Relaxed structures from a DFT study of C2H4 adsorbed on Ir(111) precovered with 9.7 Zn per nm²

They can include metastable forms and reference structures, such as a clean host or a free molecule. Learned potentials proposed many of the starting structures, and made any amorphous part.

A slab (C2H4Ir96Zn10), relaxed in rev-vdW-DF2 with the first 64 atoms held:
112
Lattice="10.9144 0 0 -5.4572 9.4522 0 0 0 30" pbc="T T F"
Ir 1.364 0.788 6
Ir 4.093 0.788 6
Ir 6.822 0.788 6
Ir 9.55 0.788 6
Ir 0 3.151 6
Ir 2.729 3.151 6
Ir 5.457 3.151 6
Ir 8.186 3.151 6
Ir -1.364 5.514 6
Ir 1.364 5.514 6
Ir 4.093 5.514 6
Ir 6.822 5.514 6
Ir -2.729 7.877 6
Ir 0 7.877 6
Ir 2.729 7.877 6
Ir 5.457 7.877 6
Ir 0 0 8.228
Ir 2.729 0 8.228
Ir 5.457 0 8.228
Ir 8.186 0 8.228
Ir -1.364 2.363 8.228
Ir 1.364 2.363 8.228
Ir 4.093 2.363 8.228
Ir 6.822 2.363 8.228
Ir -2.729 4.726 8.228
Ir 0 4.726 8.228
Ir 2.729 4.726 8.228
Ir 5.457 4.726 8.228
Ir -4.093 7.089 8.228
Ir -1.364 7.089 8.228
Ir 1.364 7.089 8.228
Ir 4.093 7.089 8.228
Ir 0 1.575 10.456
Ir 2.729 1.575 10.456
Ir 5.457 1.575 10.456
Ir 8.186 1.575 10.456
Ir -1.364 3.938 10.456
Ir 1.364 3.938 10.456
Ir 4.093 3.938 10.456
Ir 6.822 3.938 10.456
Ir -2.729 6.301 10.456
Ir 0 6.301 10.456
Ir 2.729 6.301 10.456
Ir 5.457 6.301 10.456
Ir -4.093 8.665 10.456
Ir -1.364 8.665 10.456
Ir 1.364 8.665 10.456
Ir 4.093 8.665 10.456
Ir 1.364 0.788 12.684
Ir 4.093 0.788 12.684
Ir 6.822 0.788 12.684
Ir 9.55 0.788 12.684
Ir 0 3.151 12.684
Ir 2.729 3.151 12.684
Ir 5.457 3.151 12.684
Ir 8.186 3.151 12.684
Ir -1.364 5.514 12.684
Ir 1.364 5.514 12.684
Ir 4.093 5.514 12.684
Ir 6.822 5.514 12.684
Ir -2.729 7.877 12.684
Ir 0 7.877 12.684
Ir 2.729 7.877 12.684
Ir 5.457 7.877 12.684
Ir -1.364 2.366 14.905
Ir 1.375 2.356 14.902
Ir 4.105 2.355 14.898
Ir 6.832 2.358 14.905
Ir -2.718 4.726 14.892
Ir 0.009 4.724 14.927
Ir 2.735 4.725 14.884
Ir 5.469 4.726 14.91
Ir -4.087 7.083 14.906
Ir -1.353 7.087 14.917
Ir 1.369 7.085 14.926
Ir 4.097 7.084 14.896
Ir -5.437 9.443 14.885
Ir -2.721 9.443 14.917
Ir -0.001 9.438 14.903
Ir 2.733 9.446 14.92
Ir 0.009 1.565 17.071
Ir 2.772 1.6 17.128
Ir 5.463 1.583 17.072
Ir -1.388 3.938 17.129
Ir 1.417 3.928 17.111
Ir 4.112 3.92 17.069
Ir 6.819 3.926 17.102
Ir -2.732 6.282 17.089
Ir 2.757 6.26 17.103
Ir 5.47 6.27 17.142
Ir -4.095 8.641 17.106
Ir 1.354 8.69 17.134
Ir 4.116 8.662 17.081
Ir 8.161 1.59 17.155
Ir -0.001 6.299 17.19
Ir -1.34 8.668 17.157
Zn 2.724 0.043 19.191
Zn 8.167 0.014 19.237
Zn 1.415 2.373 19.23
Zn 9.527 2.384 19.228
Zn 0.066 4.65 19.227
Zn 1.455 7.081 19.224
Zn 4.116 7.05 19.204
Zn -5.429 9.44 19.245
Zn 6.718 5.678 19.262
Zn -1.435 7.08 19.299
H 8.045 4.69 21.139
C 7.597 5.694 21.065
C -2.276 6.787 21.146
H -2.708 7.742 21.48
H 6.81 5.792 21.828
H -1.425 6.548 21.803

A slab (C2H4Ir96Zn10), relaxed in rev-vdW-DF2 with the first 64 atoms held:
112
Lattice="10.9144 0 0 -5.4572 9.4522 0 0 0 30" pbc="T T F"
Ir 1.364 0.788 6
Ir 4.093 0.788 6
Ir 6.822 0.788 6
Ir 9.55 0.788 6
Ir 0 3.151 6
Ir 2.729 3.151 6
Ir 5.457 3.151 6
Ir 8.186 3.151 6
Ir -1.364 5.514 6
Ir 1.364 5.514 6
Ir 4.093 5.514 6
Ir 6.822 5.514 6
Ir -2.729 7.877 6
Ir 0 7.877 6
Ir 2.729 7.877 6
Ir 5.457 7.877 6
Ir 0 0 8.228
Ir 2.729 0 8.228
Ir 5.457 0 8.228
Ir 8.186 0 8.228
Ir -1.364 2.363 8.228
Ir 1.364 2.363 8.228
Ir 4.093 2.363 8.228
Ir 6.822 2.363 8.228
Ir -2.729 4.726 8.228
Ir 0 4.726 8.228
Ir 2.729 4.726 8.228
Ir 5.457 4.726 8.228
Ir -4.093 7.089 8.228
Ir -1.364 7.089 8.228
Ir 1.364 7.089 8.228
Ir 4.093 7.089 8.228
Ir 0 1.575 10.456
Ir 2.729 1.575 10.456
Ir 5.457 1.575 10.456
Ir 8.186 1.575 10.456
Ir -1.364 3.938 10.456
Ir 1.364 3.938 10.456
Ir 4.093 3.938 10.456
Ir 6.822 3.938 10.456
Ir -2.729 6.301 10.456
Ir 0 6.301 10.456
Ir 2.729 6.301 10.456
Ir 5.457 6.301 10.456
Ir -4.093 8.665 10.456
Ir -1.364 8.665 10.456
Ir 1.364 8.665 10.456
Ir 4.093 8.665 10.456
Ir 1.364 0.788 12.684
Ir 4.093 0.788 12.684
Ir 6.822 0.788 12.684
Ir 9.55 0.788 12.684
Ir 0 3.151 12.684
Ir 2.729 3.151 12.684
Ir 5.457 3.151 12.684
Ir 8.186 3.151 12.684
Ir -1.364 5.514 12.684
Ir 1.364 5.514 12.684
Ir 4.093 5.514 12.684
Ir 6.822 5.514 12.684
Ir -2.729 7.877 12.684
Ir 0 7.877 12.684
Ir 2.729 7.877 12.684
Ir 5.457 7.877 12.684
Ir 5.465 0.005 14.913
Ir -1.364 2.366 14.9
Ir 1.376 2.363 14.901
Ir 4.113 2.356 14.909
Ir 6.829 2.359 14.926
Ir 0 4.722 14.92
Ir 2.731 4.724 14.887
Ir 5.473 4.713 14.909
Ir 8.185 4.717 14.913
Ir -4.082 7.074 14.903
Ir -1.362 7.088 14.927
Ir 1.368 7.091 14.92
Ir 4.098 7.079 14.901
Ir -5.45 9.448 14.865
Ir 2.726 9.45 14.9
Ir -2.71 9.451 14.903
Ir 4.079 3.946 17.045
Ir 0.012 1.558 17.065
Ir 2.755 1.585 17.132
Ir 8.19 1.573 17.125
Ir -1.392 3.929 17.12
Ir 1.4 3.936 17.125
Ir -2.74 6.27 17.127
Ir 0.007 6.297 17.145
Ir 2.748 6.272 17.125
Ir 5.462 6.274 17.132
Ir -4.096 8.666 17.064
Ir -1.342 8.69 17.127
Ir 1.359 8.693 17.12
Ir 4.114 8.663 17.065
Ir 5.457 1.603 17.202
Ir 6.798 3.925 17.202
Zn 2.759 0.005 19.226
Zn -1.33 2.348 19.224
Zn 1.425 2.379 19.229
Zn 0.001 4.685 19.236
Zn 4.109 7.028 19.229
Zn -1.383 7.099 19.238
Zn 1.399 7.109 19.237
Zn 6.832 7.06 19.226
Zn 2.758 9.431 19.223
C 5.632 2.185 19.259
C 6.381 3.482 19.259
Zn -5.434 9.439 19.267
H 4.612 2.275 19.659
H 5.794 4.322 19.659
H 6.157 1.361 19.769
H 7.358 3.439 19.769

A slab (C2H4Ir96Zn10), relaxed in rev-vdW-DF2 with the first 64 atoms held:
112
Lattice="10.9144 0 0 -5.4572 9.4522 0 0 0 30" pbc="T T F"
Ir 1.364 0.788 6
Ir 4.093 0.788 6
Ir 6.822 0.788 6
Ir 9.55 0.788 6
Ir 0 3.151 6
Ir 2.729 3.151 6
Ir 5.457 3.151 6
Ir 8.186 3.151 6
Ir -1.364 5.514 6
Ir 1.364 5.514 6
Ir 4.093 5.514 6
Ir 6.822 5.514 6
Ir -2.729 7.877 6
Ir 0 7.877 6
Ir 2.729 7.877 6
Ir 5.457 7.877 6
Ir 0 0 8.228
Ir 2.729 0 8.228
Ir 5.457 0 8.228
Ir 8.186 0 8.228
Ir -1.364 2.363 8.228
Ir 1.364 2.363 8.228
Ir 4.093 2.363 8.228
Ir 6.822 2.363 8.228
Ir -2.729 4.726 8.228
Ir 0 4.726 8.228
Ir 2.729 4.726 8.228
Ir 5.457 4.726 8.228
Ir -4.093 7.089 8.228
Ir -1.364 7.089 8.228
Ir 1.364 7.089 8.228
Ir 4.093 7.089 8.228
Ir 0 1.575 10.456
Ir 2.729 1.575 10.456
Ir 5.457 1.575 10.456
Ir 8.186 1.575 10.456
Ir -1.364 3.938 10.456
Ir 1.364 3.938 10.456
Ir 4.093 3.938 10.456
Ir 6.822 3.938 10.456
Ir -2.729 6.301 10.456
Ir 0 6.301 10.456
Ir 2.729 6.301 10.456
Ir 5.457 6.301 10.456
Ir -4.093 8.665 10.456
Ir -1.364 8.665 10.456
Ir 1.364 8.665 10.456
Ir 4.093 8.665 10.456
Ir 1.364 0.788 12.684
Ir 4.093 0.788 12.684
Ir 6.822 0.788 12.684
Ir 9.55 0.788 12.684
Ir 0 3.151 12.684
Ir 2.729 3.151 12.684
Ir 5.457 3.151 12.684
Ir 8.186 3.151 12.684
Ir -1.364 5.514 12.684
Ir 1.364 5.514 12.684
Ir 4.093 5.514 12.684
Ir 6.822 5.514 12.684
Ir -2.729 7.877 12.684
Ir 0 7.877 12.684
Ir 2.729 7.877 12.684
Ir 5.457 7.877 12.684
Ir 2.751 0 14.906
Ir 5.464 0.022 14.937
Ir 8.178 0.002 14.903
Ir 4.106 2.349 14.909
Ir 6.823 2.349 14.914
Ir -1.359 2.361 14.902
Ir 1.375 2.36 14.904
Ir -2.717 4.723 14.892
Ir 0.007 4.722 14.919
Ir 2.732 4.72 14.893
Ir 5.466 4.714 14.891
Ir -4.083 7.081 14.897
Ir -1.356 7.096 14.921
Ir 1.37 7.095 14.922
Ir 4.098 7.081 14.895
Ir -5.451 9.45 14.865
Ir 4.095 3.94 17.045
Ir 6.836 3.942 17.046
Ir 0.006 1.557 17.072
Ir 2.756 1.574 17.136
Ir 8.176 1.577 17.136
Ir -1.387 3.933 17.127
Ir 1.405 3.931 17.127
Ir -2.734 6.265 17.126
Ir 0.012 6.295 17.144
Ir 2.756 6.264 17.122
Ir 5.466 6.26 17.138
Ir -4.104 8.66 17.059
Ir -1.35 8.69 17.125
Ir 1.365 8.69 17.127
Ir 4.116 8.658 17.063
Ir 5.464 1.612 17.481
Zn 1.397 2.361 19.227
Zn 9.53 2.367 19.227
Zn 0.014 4.677 19.24
Zn 4.114 7.003 19.232
Zn 6.824 7.005 19.229
Zn -1.382 7.091 19.232
Zn 1.41 7.086 19.234
Zn -2.792 9.401 19.219
Zn 2.81 9.399 19.219
C 5.399 2.803 19.332
Zn 5.465 9.436 19.273
H 4.448 3.325 19.506
H 6.282 3.434 19.499
C 5.489 1.407 19.595
H 4.619 0.876 20.001
H 6.428 1.016 20.008

A slab (C2H4Ir96Zn10), relaxed in rev-vdW-DF2 with the first 64 atoms held:
112
Lattice="10.9144 0 0 -5.4572 9.4522 0 0 0 30" pbc="T T F"
Ir 1.364 0.788 6
Ir 4.093 0.788 6
Ir 6.822 0.788 6
Ir 9.55 0.788 6
Ir 0 3.151 6
Ir 2.729 3.151 6
Ir 5.457 3.151 6
Ir 8.186 3.151 6
Ir -1.364 5.514 6
Ir 1.364 5.514 6
Ir 4.093 5.514 6
Ir 6.822 5.514 6
Ir -2.729 7.877 6
Ir 0 7.877 6
Ir 2.729 7.877 6
Ir 5.457 7.877 6
Ir 0 0 8.228
Ir 2.729 0 8.228
Ir 5.457 0 8.228
Ir 8.186 0 8.228
Ir -1.364 2.363 8.228
Ir 1.364 2.363 8.228
Ir 4.093 2.363 8.228
Ir 6.822 2.363 8.228
Ir -2.729 4.726 8.228
Ir 0 4.726 8.228
Ir 2.729 4.726 8.228
Ir 5.457 4.726 8.228
Ir -4.093 7.089 8.228
Ir -1.364 7.089 8.228
Ir 1.364 7.089 8.228
Ir 4.093 7.089 8.228
Ir 0 1.575 10.456
Ir 2.729 1.575 10.456
Ir 5.457 1.575 10.456
Ir 8.186 1.575 10.456
Ir -1.364 3.938 10.456
Ir 1.364 3.938 10.456
Ir 4.093 3.938 10.456
Ir 6.822 3.938 10.456
Ir -2.729 6.301 10.456
Ir 0 6.301 10.456
Ir 2.729 6.301 10.456
Ir 5.457 6.301 10.456
Ir -4.093 8.665 10.456
Ir -1.364 8.665 10.456
Ir 1.364 8.665 10.456
Ir 4.093 8.665 10.456
Ir 1.364 0.788 12.684
Ir 4.093 0.788 12.684
Ir 6.822 0.788 12.684
Ir 9.55 0.788 12.684
Ir 0 3.151 12.684
Ir 2.729 3.151 12.684
Ir 5.457 3.151 12.684
Ir 8.186 3.151 12.684
Ir -1.364 5.514 12.684
Ir 1.364 5.514 12.684
Ir 4.093 5.514 12.684
Ir 6.822 5.514 12.684
Ir -2.729 7.877 12.684
Ir 0 7.877 12.684
Ir 2.729 7.877 12.684
Ir 5.457 7.877 12.684
Ir -1.362 2.36 14.903
Ir 1.38 2.358 14.899
Ir 4.098 2.356 14.899
Ir 6.828 2.36 14.897
Ir -2.714 4.731 14.898
Ir 0.01 4.716 14.916
Ir 2.733 4.726 14.897
Ir 5.466 4.723 14.903
Ir -4.075 7.086 14.904
Ir -1.36 7.089 14.914
Ir 1.371 7.088 14.913
Ir 4.097 7.086 14.897
Ir -5.449 9.444 14.895
Ir -2.728 9.444 14.923
Ir 0.007 9.439 14.912
Ir 2.744 9.445 14.919
Ir 0.01 1.572 17.062
Ir 2.77 1.593 17.136
Ir 5.469 1.59 17.074
Ir 8.16 1.598 17.14
Ir -1.388 3.938 17.131
Ir 1.403 3.929 17.127
Ir 4.124 3.921 17.095
Ir 6.819 3.927 17.076
Ir -2.74 6.272 17.136
Ir 0.015 6.289 17.121
Ir 2.762 6.282 17.114
Ir 5.463 6.277 17.095
Ir -4.102 8.637 17.139
Ir 4.116 8.641 17.107
Ir -1.333 8.685 17.128
Ir 1.361 8.684 17.136
Zn -0.01 0.02 19.228
Zn 2.799 0.034 19.221
Zn 8.19 0 19.218
Zn 1.42 2.38 19.229
Zn 9.523 2.381 19.227
Zn 0.013 4.698 19.24
Zn 3.963 5.564 19.247
Zn -1.332 7.115 19.218
Zn 1.436 7.095 19.217
Zn 6.799 6.792 19.295
C 4.842 5.409 21.049
H 5.13 4.348 21.093
C 6.026 6.337 21.13
H 6.894 5.898 21.646
H 5.78 7.3 21.598
H 4.07 5.613 21.806

A slab (C2H4Ir96Zn10), relaxed in rev-vdW-DF2 with the first 64 atoms held:
112
Lattice="10.9144 0 0 -5.4572 9.4522 0 0 0 30" pbc="T T F"
Ir 1.364 0.788 6
Ir 4.093 0.788 6
Ir 6.822 0.788 6
Ir 9.55 0.788 6
Ir 0 3.151 6
Ir 2.729 3.151 6
Ir 5.457 3.151 6
Ir 8.186 3.151 6
Ir -1.364 5.514 6
Ir 1.364 5.514 6
Ir 4.093 5.514 6
Ir 6.822 5.514 6
Ir -2.729 7.877 6
Ir 0 7.877 6
Ir 2.729 7.877 6
Ir 5.457 7.877 6
Ir 0 0 8.228
Ir 2.729 0 8.228
Ir 5.457 0 8.228
Ir 8.186 0 8.228
Ir -1.364 2.363 8.228
Ir 1.364 2.363 8.228
Ir 4.093 2.363 8.228
Ir 6.822 2.363 8.228
Ir -2.729 4.726 8.228
Ir 0 4.726 8.228
Ir 2.729 4.726 8.228
Ir 5.457 4.726 8.228
Ir -4.093 7.089 8.228
Ir -1.364 7.089 8.228
Ir 1.364 7.089 8.228
Ir 4.093 7.089 8.228
Ir 0 1.575 10.456
Ir 2.729 1.575 10.456
Ir 5.457 1.575 10.456
Ir 8.186 1.575 10.456
Ir -1.364 3.938 10.456
Ir 1.364 3.938 10.456
Ir 4.093 3.938 10.456
Ir 6.822 3.938 10.456
Ir -2.729 6.301 10.456
Ir 0 6.301 10.456
Ir 2.729 6.301 10.456
Ir 5.457 6.301 10.456
Ir -4.093 8.665 10.456
Ir -1.364 8.665 10.456
Ir 1.364 8.665 10.456
Ir 4.093 8.665 10.456
Ir 1.364 0.788 12.684
Ir 4.093 0.788 12.684
Ir 6.822 0.788 12.684
Ir 9.55 0.788 12.684
Ir 0 3.151 12.684
Ir 2.729 3.151 12.684
Ir 5.457 3.151 12.684
Ir 8.186 3.151 12.684
Ir -1.364 5.514 12.684
Ir 1.364 5.514 12.684
Ir 4.093 5.514 12.684
Ir 6.822 5.514 12.684
Ir -2.729 7.877 12.684
Ir 0 7.877 12.684
Ir 2.729 7.877 12.684
Ir 5.457 7.877 12.684
Ir -0.001 0 14.884
Ir -1.358 2.366 14.909
Ir 1.375 2.368 14.906
Ir 4.1 2.358 14.898
Ir 6.83 2.358 14.891
Ir -2.708 4.726 14.895
Ir 0.01 4.722 14.936
Ir 2.731 4.725 14.894
Ir 5.465 4.723 14.898
Ir -4.081 7.081 14.908
Ir -1.353 7.083 14.922
Ir 1.373 7.082 14.936
Ir 4.094 7.077 14.906
Ir -2.716 9.446 14.908
Ir 0.01 9.434 14.895
Ir 2.729 9.445 14.909
Ir 0.011 1.556 17.076
Ir 2.781 1.584 17.134
Ir 5.468 1.589 17.067
Ir 8.153 1.594 17.121
Ir -1.38 3.939 17.149
Ir 1.407 3.937 17.145
Ir 4.115 3.926 17.064
Ir 6.816 3.922 17.068
Ir -2.742 6.262 17.114
Ir 2.751 6.265 17.146
Ir 5.476 6.252 17.134
Ir -4.096 8.666 17.079
Ir -1.336 8.695 17.115
Ir 1.356 8.678 17.149
Ir 4.115 8.665 17.076
Ir 0.016 6.292 17.198
Zn 2.783 0.022 19.235
Zn 8.169 0.067 19.209
Zn 1.443 2.311 19.203
Zn 9.484 2.344 19.209
Zn 4.177 7.045 19.203
Zn 6.83 7.031 19.235
Zn -1.462 7.145 19.189
Zn -0.001 4.644 19.3
Zn 1.434 7.134 19.3
Zn -5.445 9.445 19.282
C 0.49 5.163 21.258
C 1.208 6.464 21.26
H 1.077 4.319 21.638
H -0.499 5.188 21.735
H 2.225 6.423 21.666
H 0.646 7.291 21.714
